Relaxed structures from a DFT study of gaseous InMe2(NCO); name: (isocyanato)dimethylindium

They can include metastable forms and fragments. An ion may have rearranged or come apart. Learned potentials proposed many of the starting structures.

The neutral form of InMe2(NCO) (3 C, 6 H, 1 In, 1 N and 1 O atoms, singlet), relaxed in ωB97X-D3(BJ):
12
pbc="F F F"
In -0.025 -0.173 -0.218
C 0.534 -0.682 -2.202
H -0.03 -1.528 -2.593
H 1.599 -0.922 -2.219
H 0.377 0.185 -2.846
C -1.331 -0.823 1.33
H -1.99 0.001 1.61
H -1.936 -1.678 1.031
H -0.739 -1.092 2.206
O 1.314 2.996 2.199
C 1.17 2.233 1.315
N 1.06 1.483 0.387

The cation of InMe2(NCO) (3 C, 6 H, 1 In, 1 N and 1 O atoms, charge +1, doublet), relaxed in ωB97X-D3(BJ):
12
pbc="F F F"
In -0.105 0.08 0.777
C 0.28 -0.112 -1.702
H -0.372 -0.951 -1.925
H 1.352 -0.291 -1.662
H -0.053 0.885 -1.975
C -1.454 -1.448 1.238
H -2.367 -1.28 0.67
H -1.001 -2.4 0.962
H -1.653 -1.411 2.309
O 2.501 3.011 -0.185
C 1.799 2.313 0.411
N 1.073 1.605 1.083

The anion of InMe2(NCO) (3 C, 6 H, 1 In, 1 N and 1 O atoms, charge -1, doublet), relaxed in ωB97X-D3(BJ):
12
pbc="F F F"
In 0.542 -0.618 0.247
C 0.525 -0.619 -1.962
H 0.347 -1.624 -2.358
H 1.475 -0.252 -2.358
H -0.275 0.043 -2.312
C -1.436 -1.004 1.155
H -2.173 -0.332 0.701
H -1.755 -2.038 0.988
H -1.412 -0.816 2.231
O 1.946 3.334 1.752
C 1.392 2.409 1.225
N 0.825 1.515 0.691
